Relaxed point defects in SbNbO4 (Pna21)

Each is one defect in a periodic cell, named by the atoms that it adds and removes. Nearby atoms may have rearranged, and its site needn't be the most stable one. Unless it was free, the lattice is the bulk crystal's, which may come from another functional.

O in place of one Nb atom (Nb15O65Sb16, charge +4, atomic moments summing to 0.8 μB), loosely relaxed in r2SCAN:
96
Lattice="-11.1338 0 0 -5.5669 9.8597 0 0 0 -11.9161" pbc="T T T"
Sb -5.682 0.278 -11.81
Sb -14.256 7.156 -11.826
O -9.363 0.68 -10.871
O -12.327 6.718 -10.862
O -3.783 0.868 -10.759
O -3.717 5.536 -10.8
O -9.478 5.706 -10.756
O -6.81 6.171 -10.597
O -13.449 8.789 -10.626
O -0.872 1.473 -10.501
O -6.57 1.589 -10.524
O -4.787 7.916 -10.428
O -14.305 9.703 -9.957
O -10.534 8.612 -9.56
O -7.484 8.782 -9.516
O -4.832 3.48 -9.289
O -7.713 3.689 -9.315
O -13.075 3.781 -9.302
O -10.355 3.412 -9.167
Nb -6.068 7.298 -9.226
Nb -3.377 0.027 -9.048
Nb -9.028 4.943 -9.028
Nb -11.825 7.355 -8.991
Nb -3.369 4.928 -8.937
Nb -6.22 2.382 -8.761
Nb -11.793 2.287 -8.745
O -13.599 6.537 -8.412
O -10.8 6.004 -8.333
O -2.523 1.474 -8.184
O -5.093 5.991 -8.238
O -8.036 6.438 -8.208
O -5.179 0.925 -8.078
O -11.127 0.973 -7.381
O -6.412 8.07 -7.163
O -12.115 8.356 -7.152
O -9.233 8.892 -7.171
O -7.737 1.61 -7.146
O -6.349 3.69 -6.978
O -9.208 4.383 -6.953
O -12.037 3.371 -6.915
O -3.532 4.232 -6.943
O -14.873 8.986 -6.95
Sb -8.181 7.387 -6.397
Sb -10.902 9.658 -6.153
Sb -8.074 3.106 -6.063
Sb -5.435 9.368 -6.121
Sb -13.747 7.716 -5.978
Sb -2.627 2.708 -5.918
Sb -5.179 4.914 -5.947
Sb -11.015 4.672 -5.829
O -7.064 9.377 -4.981
O -9.858 3.148 -4.873
O -10.212 8.147 -4.877
O -4.473 3.387 -4.726
O -12.837 4.055 -4.662
O -7.211 4.017 -4.613
O -15.727 8.346 -4.605
O -12.999 8.967 -4.603
O -3.499 1.107 -3.48
O -9.154 5.864 -3.512
O -11.911 6.31 -3.493
O -6.356 1.399 -3.442
O -11.831 1.512 -3.428
O -3.562 6.087 -3.426
O -9.111 0.986 -3.271
O -6.36 6.443 -3.315
Nb -10.495 7.488 -3.117
Nb -7.663 9.829 -3.084
Nb -4.949 2.546 -2.994
Nb -13.305 4.937 -2.952
Nb -10.43 2.551 -2.931
Nb -7.726 4.907 -2.898
Nb -13.208 9.783 -2.865
Nb -4.933 7.497 -2.84
O -8.638 8.337 -2.459
O -3.129 3.445 -2.152
O -11.43 4.037 -2.224
O -5.878 4.014 -2.2
O -11.468 8.864 -2.245
O -8.63 3.389 -2.08
O -5.913 9.005 -2.108
O -14.303 8.355 -1.632
O -1.938 0.865 -1.069
O -13.167 5.847 -1.067
O -10.294 6.562 -1.101
O -7.398 0.922 -1.008
O -4.728 1.738 -1.031
O -10.303 1.758 -0.954
O -7.536 5.679 -1.013
O -4.818 6.571 -0.911
Sb -3.003 2.338 -0.152
Sb -0.226 0.284 -0.08
Sb -8.454 2.321 -0.116
Sb -11.437 5.209 -0.127
Sb -8.618 7.09 -0.056
Sb -5.776 5.007 -0.045

O in place of one Nb atom (Nb15O65Sb16, charge -2, atomic moments summing to 0.9 μB), loosely relaxed in r2SCAN:
96
Lattice="-11.1338 0 0 -5.5669 9.8597 0 0 0 -11.9161" pbc="T T T"
Sb -8.573 7.104 -11.877
Sb -14.231 7.166 -11.899
O -9.22 0.613 -10.799
O -3.787 0.822 -10.747
O -0.946 1.645 -10.697
O -6.487 1.662 -10.707
O -9.427 5.743 -10.652
O -3.786 5.666 -10.723
O -6.727 6.462 -10.669
O -12.193 6.619 -10.71
O -13.151 9.095 -10.086
O -4.755 8.147 -9.794
O -8.574 0.038 -9.702
O -7.452 3.97 -9.472
O -10.435 8.501 -9.435
O -7.549 8.802 -9.443
O -10.256 3.453 -9.323
O -4.724 3.539 -9.295
O -13.046 3.933 -9.314
Nb -3.406 0.069 -8.987
Nb -6.105 7.368 -8.982
Nb -6.23 2.328 -8.906
Nb -11.715 2.354 -8.928
Nb -3.427 4.945 -8.946
Nb -8.896 4.952 -8.923
Nb -11.762 7.258 -8.912
O -13.57 6.59 -8.253
O -2.444 1.523 -8.216
O -10.764 5.89 -8.195
O -10.9 0.891 -8.094
O -5.143 0.941 -8.145
O -5.148 5.917 -8.073
O -8.022 6.439 -8.095
O -7.799 1.811 -7.975
O -12.002 8.277 -7.076
O -6.369 8.276 -7.054
O -14.728 8.989 -7.052
O -9.173 8.983 -7.023
O -11.917 3.246 -6.919
O -6.252 3.406 -6.932
O -9.14 4.118 -6.946
O -3.496 4.237 -6.908
Sb -16.343 9.774 -6.29
Sb -7.986 2.65 -6.123
Sb -13.756 7.626 -6.09
Sb -8.053 7.587 -6.098
Sb -2.563 2.731 -5.953
Sb -5.27 4.834 -5.984
Sb -10.901 9.599 -6.03
Sb -10.892 4.668 -5.933
O -10.233 8.142 -4.78
O -12.958 9.036 -4.78
O -7.462 9.04 -4.76
O -4.504 3.358 -4.718
O -12.888 4.092 -4.684
O -7.304 4.151 -4.705
O -15.737 8.169 -4.725
O -10.156 3.337 -4.644
O -3.601 1.068 -3.474
O -6.377 1.43 -3.512
O -9.174 1.049 -3.421
O -0.838 1.448 -3.447
O -9.194 5.916 -3.438
O -3.635 5.942 -3.379
O -11.955 6.306 -3.398
O -6.429 6.373 -3.37
Nb -10.554 2.518 -2.96
Nb -4.974 2.529 -3.017
Nb -7.727 4.86 -3.006
Nb -10.528 7.451 -2.988
Nb -4.971 7.51 -3.016
Nb -13.322 9.771 -3.027
Nb -7.76 9.76 -3.046
Nb -13.33 4.87 -2.931
O -11.554 8.896 -2.266
O -5.963 3.962 -2.188
O -14.347 8.365 -2.213
O -8.787 8.352 -2.239
O -5.997 8.959 -2.2
O -8.721 3.353 -2.098
O -3.165 3.385 -2.142
O -11.541 3.947 -2.11
O -7.47 0.868 -1.094
O -4.753 1.669 -1.051
O -1.992 0.849 -1.035
O -10.301 1.588 -0.97
O -13.149 5.744 -1.006
O -7.589 5.686 -0.991
O -10.344 6.562 -1.007
O -4.832 6.604 -0.97
Sb -8.53 2.306 -0.206
Sb -0.312 0.183 -0.056
Sb -3.033 2.29 -0.108
Sb -5.759 0.238 -0.029
Sb -5.832 5.137 -0.022
Sb -11.404 5.17 -0.022

O in place of one Nb atom (Nb15O65Sb16, charge -4, atomic moments summing to 0.9 μB), loosely relaxed in r2SCAN:
96
Lattice="-11.1338 0 0 -5.5669 9.8597 0 0 0 -11.9161" pbc="T T T"
Sb -10.983 0.153 -11.59
O -9.373 0.896 -10.773
O -3.838 0.877 -10.689
O -6.596 1.651 -10.707
O -9.42 5.727 -10.741
O -3.844 5.666 -10.748
O -12.167 6.414 -10.725
O -6.689 6.554 -10.72
O -0.986 1.527 -10.631
O -12.906 8.814 -10.269
O -4.945 8.506 -9.828
O -7.571 3.961 -9.48
O -10.325 3.481 -9.38
O -13.13 3.863 -9.382
O -10.375 8.474 -9.381
O -7.615 8.872 -9.403
O -4.844 3.58 -9.31
Nb -3.473 4.907 -8.952
Nb -11.849 7.348 -8.979
Nb -6.146 7.448 -8.982
O -13.01 9.196 -8.982
Nb -3.465 0.112 -8.931
Nb -6.359 2.349 -8.895
Nb -11.715 2.362 -8.895
Nb -8.98 5.056 -8.921
O -10.775 5.926 -8.253
O -13.577 6.517 -8.27
O -5.22 0.976 -8.154
O -5.124 6.055 -8.193
O -7.986 6.487 -8.218
O -2.483 1.575 -8.121
O -10.897 0.945 -8.015
O -7.906 1.834 -7.957
O -11.961 3.303 -6.969
O -6.316 3.412 -6.951
O -9.174 4.162 -6.972
O -6.378 8.326 -7.031
O -14.686 8.975 -7.009
O -9.192 9.085 -6.962
O -3.566 4.186 -6.944
O -11.915 8.098 -6.914
Sb -16.298 9.753 -6.214
Sb -8.062 2.688 -6.097
Sb -2.573 2.69 -6.042
Sb -13.753 7.567 -6.042
Sb -8.075 7.724 -5.974
Sb -10.973 9.578 -5.978
Sb -10.921 4.687 -5.922
Sb -5.355 4.776 -5.89
O -12.903 4.096 -4.751
O -7.276 4.223 -4.79
O -15.684 8.158 -4.759
O -10.175 3.292 -4.719
O -4.58 3.328 -4.715
O -10.152 8.219 -4.725
O -12.932 8.977 -4.723
O -7.448 9.09 -4.704
O -9.192 0.986 -3.454
O -6.41 1.412 -3.47
O -3.594 5.93 -3.451
O -9.179 5.978 -3.506
O -6.375 6.352 -3.486
O -3.649 1.033 -3.444
O -0.871 1.46 -3.448
O -11.962 6.343 -3.449
Nb -4.984 2.506 -2.98
Nb -13.323 4.824 -2.985
Nb -7.747 4.875 -3.022
Nb -10.541 7.444 -2.976
Nb -4.967 7.489 -3.036
Nb -13.333 9.761 -2.988
Nb -10.554 2.487 -2.943
Nb -7.759 9.798 -2.892
O -8.726 3.423 -2.311
O -5.992 8.888 -2.306
O -3.182 3.383 -2.206
O -11.524 3.984 -2.233
O -5.977 3.974 -2.227
O -14.318 8.316 -2.188
O -8.778 8.309 -2.187
O -11.542 8.895 -2.21
O -2.099 0.775 -1.053
O -7.572 5.765 -1.06
O -7.531 0.817 -1.043
O -10.312 1.716 -1.044
O -4.798 1.722 -1.007
O -13.112 5.661 -1.04
O -10.347 6.539 -1.04
O -4.791 6.536 -1.038
Sb -2.97 2.201 -0.075
Sb -14.17 7.061 -0.06
Sb -5.805 0.261 -0.036
Sb -8.576 2.258 -0.016
Sb -11.319 5.085 -0.025
Sb -5.852 5.156 -0.011
Sb -8.594 7.164 -0.025

O in place of one Sb atom (Nb16O65Sb15, charge +1), loosely relaxed in r2SCAN:
96
Lattice="-11.1338 0 0 -5.5669 9.8597 0 0 0 -11.9161" pbc="T T T"
O -5.734 1.232 -11.884
Sb -2.839 2.282 -11.829
O -6.606 2.135 -11.244
O -9.317 0.993 -10.708
O -0.964 1.617 -10.712
O -9.369 5.776 -10.681
O -3.743 5.813 -10.707
O -12.138 6.548 -10.736
O -6.547 6.576 -10.665
O -3.559 0.936 -10.587
O -7.631 3.799 -9.57
O -4.815 3.579 -9.486
O -13.16 3.801 -9.454
O -15.881 8.447 -9.475
O -10.355 3.519 -9.367
O -10.283 8.427 -9.434
O -13.118 8.769 -9.446
O -7.527 8.792 -9.371
Nb -8.928 0.059 -8.965
Nb -8.957 5.004 -8.957
Nb -3.361 5.018 -8.981
Nb -11.706 7.335 -9.002
Nb -3.391 0.082 -8.932
Nb -11.727 2.372 -8.929
Nb -6.158 7.351 -8.942
Nb -6.193 2.548 -8.788
O -5.185 1.014 -8.3
O -7.891 1.469 -8.284
O -10.704 0.93 -8.175
O -10.727 5.873 -8.158
O -13.466 6.395 -8.17
O -7.895 6.364 -8.163
O -5.115 5.89 -8.097
O -2.339 1.485 -8.046
O -11.933 3.281 -6.994
O -6.381 3.364 -7.014
O -3.581 4.072 -7.01
O -11.931 8.196 -7.027
O -6.379 8.22 -6.977
O -14.723 9.032 -7.031
O -9.181 9.029 -6.972
O -9.166 4.151 -6.947
Sb -10.939 4.762 -6.05
Sb -5.255 4.766 -6.073
Sb -2.526 2.624 -6.048
Sb -13.662 7.622 -6.04
Sb -8.134 7.64 -5.971
Sb -16.466 9.635 -6.034
Sb -10.935 9.58 -5.943
Sb -8.308 2.724 -5.814
O -10.099 3.287 -4.759
O -4.617 3.257 -4.771
O -12.914 4.075 -4.762
O -10.12 8.15 -4.753
O -15.741 8.207 -4.767
O -12.899 9.073 -4.839
O -7.382 9.069 -4.725
O -7.411 3.962 -4.564
O -9.125 1.123 -3.495
O -3.69 5.869 -3.499
O -11.988 6.301 -3.497
O -0.85 1.437 -3.43
O -9.217 5.792 -3.392
O -6.46 6.356 -3.431
O -3.669 0.992 -3.293
O -6.386 1.418 -3.349
Nb -10.572 2.487 -2.985
Nb -4.963 2.587 -3.019
Nb -13.355 4.829 -3.032
Nb -10.577 7.398 -2.976
Nb -4.937 7.476 -2.999
Nb -13.283 9.775 -2.983
Nb -7.674 4.931 -2.898
Nb -7.802 9.732 -2.938
O -14.309 8.226 -2.373
O -11.561 8.824 -2.347
O -3.18 3.363 -2.229
O -11.504 3.976 -2.217
O -5.93 4.008 -2.162
O -8.726 8.236 -2.227
O -5.959 8.906 -2.199
O -8.694 3.345 -1.766
O -7.839 0.472 -1.109
O -13.111 5.718 -1.063
O -1.985 0.756 -0.988
O -10.4 1.635 -1.02
O -7.535 5.768 -0.968
O -10.335 6.555 -1.028
O -4.744 6.62 -1.034
O -4.809 1.938 -0.79
Sb -8.543 1.995 -0.302
Sb -11.382 5.111 -0.09
Sb -14.086 7.194 -0.084
Sb -0.263 0.153 -0.047
Sb -5.746 5.187 -0.018
Sb -8.62 7.19 -0.03

O in place of one Sb atom (Nb16O65Sb15, charge +3), loosely relaxed in r2SCAN:
96
Lattice="-11.1338 0 0 -5.5669 9.8597 0 0 0 -11.9161" pbc="T T T"
Sb -13.938 7.04 -11.833
Sb -2.965 2.265 -11.72
Sb -8.492 2.066 -11.633
O -9.637 0.426 -11.053
O -0.997 1.583 -10.833
O -9.357 5.794 -10.751
O -3.789 5.684 -10.711
O -12.129 6.429 -10.686
O -6.536 6.588 -10.718
O -3.693 0.813 -10.649
O -7.624 1.27 -9.884
O -2.228 3.584 -9.627
O -5.012 3.273 -9.493
O -10.44 3.58 -9.545
O -7.62 3.826 -9.354
O -10.328 8.339 -9.396
O -15.883 8.433 -9.358
O -7.545 8.75 -9.442
O -13.261 8.559 -9.319
Nb -3.38 0.027 -8.952
Nb -11.79 2.459 -8.952
Nb -8.954 5.034 -8.974
Nb -3.486 4.872 -8.934
Nb -11.752 7.317 -8.912
Nb -6.184 7.326 -8.933
Nb -8.975 0.015 -8.85
Nb -6.343 2.311 -8.687
O -10.672 1.015 -8.416
O -5.212 5.766 -8.234
O -13.475 6.111 -8.2
O -7.953 6.422 -8.175
O -5.252 0.813 -8.138
O -2.338 1.391 -8.121
O -10.743 5.812 -8.133
O -8.12 1.467 -7.388
O -12.026 3.368 -7.117
O -3.735 3.929 -7.073
O -9.19 4.109 -7.045
O -11.982 8.101 -6.982
O -6.385 8.141 -6.962
O -14.79 8.979 -7.024
O -9.165 8.98 -6.996
O -6.46 3.169 -6.85
Sb -10.949 4.826 -6.186
Sb -10.905 9.588 -6.091
Sb -2.588 2.679 -5.997
Sb -5.387 4.652 -6.002
Sb -13.81 7.589 -5.958
Sb -8.327 2.73 -5.868
Sb -8.14 7.593 -5.947
Sb -5.447 9.582 -5.903
O -10.157 3.237 -5.021
O -4.517 3.292 -4.775
O -7.379 4.081 -4.759
O -13.047 4.201 -4.836
O -10.067 8.23 -4.756
O -12.928 8.938 -4.776
O -15.668 8.278 -4.704
O -7.29 9.042 -4.729
O -8.682 1.444 -4.334
O -9.079 6.043 -3.54
O -11.854 6.309 -3.511
O -11.55 1.067 -3.432
O -3.483 1.127 -3.413
O -6.264 1.517 -3.429
O -14.616 6.208 -3.386
O -6.353 6.639 -3.362
Nb -10.347 2.499 -3.147
Nb -13.091 9.858 -3.126
Nb -4.888 2.67 -2.96
Nb -13.241 4.889 -3.029
Nb -10.465 7.438 -3.025
Nb -7.693 4.945 -2.95
Nb -7.72 9.84 -2.949
Nb -4.819 7.504 -2.848
O -11.507 3.811 -2.564
O -8.71 3.482 -2.367
O -5.875 4.184 -2.356
O -11.632 8.86 -2.401
O -14.555 9.014 -2.306
O -3.174 3.533 -2.235
O -8.71 8.401 -2.212
O -6.007 8.855 -1.525
O -10.07 1.664 -1.243
O -1.921 0.994 -1.104
O -12.959 5.677 -1.057
O -10.26 6.64 -1.058
O -7.199 1.011 -0.965
O -7.521 5.79 -1.046
O -4.608 6.573 -1.019
O -4.963 1.913 -0.946
O -5.875 0.885 -0.408
Sb -11.278 0.485 -0.31
Sb -8.52 7.266 -0.07
Sb -11.169 5.165 -0.022
Sb -5.734 5.203 -0.035

O in place of one Sb atom (Nb16O65Sb15, charge -1, atomic moments summing to 1.7 μB), loosely relaxed in r2SCAN:
96
Lattice="-11.1338 0 0 -5.5669 9.8597 0 0 0 -11.9161" pbc="T T T"
O -6.024 0.317 -11.154
O -9.328 0.796 -10.778
O -6.43 1.412 -10.785
O -0.911 1.6 -10.687
O -9.354 5.731 -10.716
O -3.778 5.749 -10.726
O -12.155 6.552 -10.731
O -6.578 6.552 -10.718
O -3.616 0.864 -10.643
O -4.82 3.474 -9.511
O -7.538 3.816 -9.465
O -4.771 8.416 -9.46
O -10.326 3.494 -9.406
O -13.164 3.8 -9.427
O -10.309 8.397 -9.419
O -13.157 8.721 -9.424
O -7.547 8.763 -9.436
Nb -8.979 0.065 -9.029
Nb -3.365 0.071 -8.955
Nb -11.755 2.387 -8.95
Nb -8.936 4.962 -8.972
Nb -11.739 7.341 -8.957
Nb -6.177 7.311 -8.951
Nb -3.411 4.977 -8.942
Nb -6.15 2.529 -8.616
O -7.87 1.459 -8.332
O -10.695 0.934 -8.173
O -5.148 0.973 -8.223
O -10.745 5.841 -8.175
O -5.169 5.859 -8.198
O -13.501 6.344 -8.199
O -7.948 6.392 -8.193
O -2.317 1.444 -8.103
O -11.933 3.297 -7.004
O -9.15 4.141 -6.985
O -3.616 4.069 -6.988
O -11.946 8.187 -7.002
O -6.382 8.21 -7.01
O -9.183 9.026 -6.986
O -14.73 9.055 -7.022
O -6.319 3.296 -6.868
Sb -10.943 4.794 -6.122
Sb -16.469 9.651 -6.078
Sb -8.151 7.644 -5.985
Sb -2.555 2.691 -5.945
Sb -13.711 7.696 -5.928
Sb -10.966 9.601 -5.933
Sb -8.317 2.746 -5.783
Sb -5.256 4.69 -5.82
O -10.076 3.341 -4.795
O -12.867 4.149 -4.791
O -15.682 8.236 -4.787
O -12.881 9.109 -4.785
O -4.45 3.286 -4.689
O -7.335 4.097 -4.688
O -10.103 8.214 -4.74
O -7.342 9.027 -4.74
O -9.177 1.122 -3.556
O -3.609 1.006 -3.48
O -6.387 1.47 -3.532
O -0.868 1.475 -3.498
O -9.158 5.963 -3.473
O -3.609 5.993 -3.519
O -11.939 6.379 -3.5
O -6.384 6.378 -3.443
Nb -10.578 2.529 -3.032
Nb -13.312 4.892 -3.035
Nb -10.564 7.499 -2.952
Nb -4.944 7.503 -3.006
Nb -7.781 9.77 -2.984
Nb -7.738 0.038 -2.868
Nb -7.756 4.917 -2.932
Nb -4.979 2.48 -2.833
O -3.103 3.453 -2.273
O -11.493 4.036 -2.264
O -14.32 8.367 -2.284
O -11.565 8.911 -2.29
O -5.956 4.022 -2.211
O -8.726 8.308 -2.204
O -5.938 8.956 -2.247
O -8.78 3.437 -2.144
O -7.771 0.906 -1.161
O -10.438 1.704 -1.07
O -4.685 1.775 -1.076
O -13.097 5.77 -1.066
O -1.977 0.797 -1.043
O -7.542 5.762 -1.018
O -10.322 6.576 -1.037
O -4.74 6.608 -1.044
Sb -8.698 2.315 -0.212
Sb -0.249 0.206 -0.064
Sb -3.047 2.237 -0.062
Sb -11.379 5.15 -0.086
Sb -5.749 5.17 -0.053
Sb -14.101 7.178 -0.02
Sb -8.587 7.177 -0.019

O in place of one Sb atom (Nb16O65Sb15, charge -3), loosely relaxed in r2SCAN:
96
Lattice="-11.1338 0 0 -5.5669 9.8597 0 0 0 -11.9161" pbc="T T T"
Sb -5.595 5.265 -11.877
Sb -8.42 2.203 -11.807
O -9.37 0.807 -10.694
O -0.961 1.636 -10.684
O -3.865 5.713 -10.701
O -9.353 5.753 -10.7
O -12.12 6.601 -10.712
O -6.548 6.595 -10.703
O -3.698 0.875 -10.641
O -6.774 1.72 -10.632
O -4.768 3.468 -9.468
O -10.311 3.513 -9.378
O -13.124 3.862 -9.449
O -7.552 8.806 -9.398
O -7.524 3.968 -9.329
O -10.307 8.398 -9.337
O -15.895 8.464 -9.349
O -13.118 8.839 -9.35
Nb -3.416 0.088 -8.961
Nb -6.188 2.37 -8.998
Nb -3.417 5.017 -9
Nb -8.959 0.092 -8.9
Nb -11.765 2.415 -8.931
Nb -8.973 5.024 -8.926
Nb -11.761 7.334 -8.916
Nb -6.174 7.345 -8.935
O -5.187 0.918 -8.16
O -10.764 5.875 -8.161
O -5.2 5.875 -8.191
O -13.528 6.415 -8.197
O -10.743 0.972 -8.142
O -2.374 1.495 -8.127
O -8 1.554 -8.101
O -7.982 6.496 -8.109
O -6.379 3.249 -6.979
O -11.959 3.294 -6.99
O -9.166 4.126 -6.97
O -3.624 4.063 -7.025
O -11.945 8.205 -6.951
O -6.354 8.217 -6.957
O -14.722 9.09 -6.945
O -9.159 9.067 -6.94
Sb -8.123 2.693 -6.025
Sb -2.596 2.689 -5.977
Sb -5.325 4.631 -5.953
Sb -10.942 4.695 -5.974
Sb -8.099 7.626 -6.041
Sb -10.943 9.671 -6.013
Sb -13.724 7.687 -5.86
Sb -16.471 9.655 -5.943
O -4.505 3.239 -4.752
O -7.331 4.108 -4.756
O -12.916 4.152 -4.793
O -10.182 3.299 -4.725
O -15.631 8.266 -4.719
O -10.149 8.339 -4.67
O -7.309 9.035 -4.735
O -12.886 9.061 -4.685
O -9.105 5.984 -3.567
O -11.885 6.338 -3.642
O -9.249 1.023 -3.543
O -3.575 1.02 -3.511
O -6.345 1.373 -3.514
O -0.878 1.48 -3.456
O -3.565 6.055 -3.54
O -6.39 6.426 -3.539
Nb -10.415 7.318 -3.08
Nb -13.303 4.926 -3.029
Nb -7.737 9.775 -2.977
Nb -7.773 0.112 -2.897
Nb -4.915 2.44 -2.872
Nb -10.575 2.539 -2.942
Nb -7.661 4.816 -2.948
Nb -4.984 7.437 -2.93
O -8.774 3.47 -2.296
O -3.144 3.503 -2.32
O -5.945 3.994 -2.337
O -5.936 8.972 -2.255
O -11.54 4.033 -2.221
O -8.731 8.325 -2.207
O -14.261 8.36 -2.155
O -11.618 8.709 -2.092
O -7.739 0.925 -1.173
O -4.683 1.776 -1.106
O -7.508 5.762 -1.064
O -13.031 5.886 -1.124
O -10.241 6.44 -1.114
O -4.778 6.634 -1.111
O -1.995 0.795 -1.021
O -10.388 1.708 -1.038
O -11.887 8.491 -0.669
Sb -13.721 7.614 -0.273
Sb -0.209 0.271 -0.05
Sb -11.39 5.168 -0.053
Sb -8.583 7.144 -0.093
Sb -3.072 2.214 -0.037

O in place of one Sb atom (Nb16O65Sb15, charge -5), loosely relaxed in r2SCAN:
96
Lattice="-11.1338 0 0 -5.5669 9.8597 0 0 0 -11.9161" pbc="T T T"
Sb -8.275 2.16 -11.821
Sb -11.5 5.392 -11.824
O -11.108 7.21 -11.045
O -4.098 5.684 -10.854
O -9.154 5.571 -10.801
O -6.61 6.678 -10.751
O -9.318 0.862 -10.693
O -0.926 1.626 -10.685
O -3.688 0.96 -10.614
O -6.655 1.724 -10.63
O -13.006 6.111 -10.309
O -4.693 3.572 -9.467
O -15.876 8.476 -9.48
O -10.293 3.47 -9.35
O -13.153 3.764 -9.357
O -13.129 8.814 -9.432
O -7.511 8.883 -9.423
O -7.494 3.919 -9.318
O -10.297 8.555 -9.201
Nb -3.283 5.136 -9.075
Nb -11.78 7.331 -9.117
Nb -3.415 0.093 -8.951
Nb -6.09 2.448 -8.998
Nb -8.944 5.013 -8.951
Nb -6.166 7.383 -8.982
Nb -8.915 0.119 -8.927
Nb -11.75 2.377 -8.94
O -10.753 5.905 -8.362
O -5.095 5.951 -8.299
O -7.959 6.486 -8.226
O -10.706 0.92 -8.145
O -5.1 1.063 -8.082
O -7.917 1.509 -8.135
O -2.311 1.494 -8.05
O -13.489 6.488 -7.988
O -3.567 4.124 -7.053
O -11.906 3.264 -6.973
O -6.355 3.311 -6.991
O -9.147 4.176 -6.966
O -6.353 8.237 -7.005
O -11.904 8.251 -7.02
O -14.715 9.034 -7.017
O -9.101 9.15 -6.918
Sb -2.573 2.681 -6.063
Sb -16.448 9.672 -6.063
Sb -8.096 2.762 -5.983
Sb -5.28 4.678 -5.97
Sb -13.596 7.658 -6
Sb -8.156 7.683 -5.971
Sb -10.929 9.685 -5.985
Sb -10.948 4.691 -5.935
O -7.278 4.148 -4.769
O -12.895 4.16 -4.822
O -10.083 8.243 -4.802
O -15.702 8.295 -4.771
O -12.889 9.142 -4.79
O -10.143 3.323 -4.735
O -4.514 3.306 -4.749
O -7.334 9.051 -4.729
O -9.081 6.037 -3.73
O -11.872 6.316 -3.639
O -6.355 6.419 -3.58
O -9.188 1.064 -3.524
O -3.602 1.058 -3.493
O -6.401 1.484 -3.492
O -0.839 1.465 -3.461
O -3.575 6.046 -3.519
Nb -13.284 4.921 -3.052
Nb -7.756 4.952 -3.007
Nb -10.514 7.457 -3.029
Nb -4.958 7.516 -3.05
Nb -7.76 9.831 -2.987
Nb -7.755 0.011 -2.889
Nb -10.533 2.538 -2.913
Nb -4.985 2.53 -2.883
O -11.566 8.823 -2.385
O -8.771 3.527 -2.315
O -3.138 3.516 -2.316
O -11.568 4.002 -2.261
O -5.97 4.066 -2.282
O -8.757 8.369 -2.251
O -14.349 8.365 -2.228
O -5.965 8.951 -2.231
O -10.228 6.374 -1.271
O -7.682 0.789 -1.123
O -4.706 1.826 -1.103
O -13.117 5.931 -1.085
O -7.56 5.909 -1.147
O -4.831 6.57 -1.11
O -2 0.813 -1.013
O -10.366 1.713 -1.047
Sb -0.2 0.28 -0.089
Sb -3.091 2.26 -0.063
Sb -8.783 7.186 -0.054
Sb -5.911 5.217 -0.044
Sb -14.311 7.177 -0.02

O in place of one Sb atom (Nb16O65Sb15, charge +4, atomic moments summing to 0.9 μB), loosely relaxed in r2SCAN:
96
Lattice="-11.1338 0 0 -5.5669 9.8597 0 0 0 -11.9161" pbc="T T T"
Sb -13.908 7.031 -11.84
Sb -2.789 2.34 -11.562
Sb -8.593 2.122 -11.535
O -9.655 0.42 -11.037
O -0.977 1.587 -10.822
O -9.353 5.802 -10.75
O -3.766 5.676 -10.718
O -12.123 6.427 -10.694
O -6.509 6.585 -10.706
O -3.665 0.88 -10.609
O -7.637 1.264 -9.891
O -2.257 3.504 -9.701
O -10.434 3.566 -9.574
O -5.026 3.275 -9.494
O -7.635 3.81 -9.401
O -10.316 8.347 -9.423
O -7.54 8.758 -9.429
O -15.876 8.432 -9.343
O -13.245 8.555 -9.317
Nb -3.491 4.873 -8.955
Nb -8.946 5.036 -8.978
Nb -3.38 0.04 -8.931
Nb -11.76 2.458 -8.904
Nb -11.726 7.32 -8.917
Nb -6.203 7.345 -8.937
Nb -14.531 9.84 -8.824
Nb -6.351 2.316 -8.688
O -10.665 1.018 -8.402
O -5.188 5.759 -8.229
O -13.439 6.061 -8.239
O -7.927 6.4 -8.175
O -5.258 0.81 -8.144
O -2.327 1.394 -8.101
O -10.727 5.81 -8.14
O -8.112 1.461 -7.377
O -12.037 3.402 -7.131
O -3.737 3.936 -7.092
O -9.197 4.108 -7.059
O -11.982 8.075 -6.99
O -14.784 8.968 -7.022
O -9.174 8.975 -6.993
O -6.473 3.214 -6.885
O -6.39 8.132 -6.942
Sb -10.932 4.845 -6.181
Sb -5.402 4.724 -6.106
Sb -10.925 9.578 -6.107
Sb -2.589 2.704 -6.005
Sb -13.845 7.562 -5.957
Sb -8.344 2.725 -5.867
Sb -8.156 7.607 -5.913
Sb -5.474 9.578 -5.866
O -10.175 3.228 -5.027
O -4.561 3.337 -4.827
O -7.397 4.081 -4.759
O -13.055 4.225 -4.847
O -12.922 8.89 -4.784
O -15.656 8.262 -4.712
O -10.054 8.257 -4.735
O -7.282 9.043 -4.702
O -8.683 1.431 -4.34
O -6.239 1.471 -3.459
O -9.077 6.06 -3.507
O -11.84 6.321 -3.519
O -11.53 1.044 -3.421
O -3.486 1.157 -3.372
O -14.579 6.245 -3.389
O -6.321 6.584 -3.369
Nb -13.103 9.839 -3.17
Nb -10.348 2.5 -3.139
Nb -4.893 2.705 -3.076
Nb -13.236 4.887 -3.027
Nb -7.704 4.937 -2.963
Nb -10.482 7.458 -3.014
Nb -2.158 0.003 -2.914
Nb -4.818 7.488 -2.842
O -11.523 3.802 -2.575
O -8.729 3.483 -2.365
O -11.66 8.869 -2.362
O -3.224 3.56 -2.286
O -5.908 4.103 -2.299
O -14.563 9.047 -2.31
O -8.703 8.417 -2.192
O -6.004 8.809 -1.514
O -10.088 1.688 -1.229
O -1.88 0.998 -1.093
O -12.94 5.667 -1.064
O -10.251 6.662 -1.054
O -7.254 1.147 -0.955
O -5.034 1.674 -0.965
O -7.508 5.791 -1.048
O -4.591 6.538 -1.033
O -5.971 0.921 -0.409
Sb -11.258 0.453 -0.324
Sb -8.501 7.276 -0.087
Sb -11.133 5.176 -0.02
Sb -5.736 5.192 -0.048
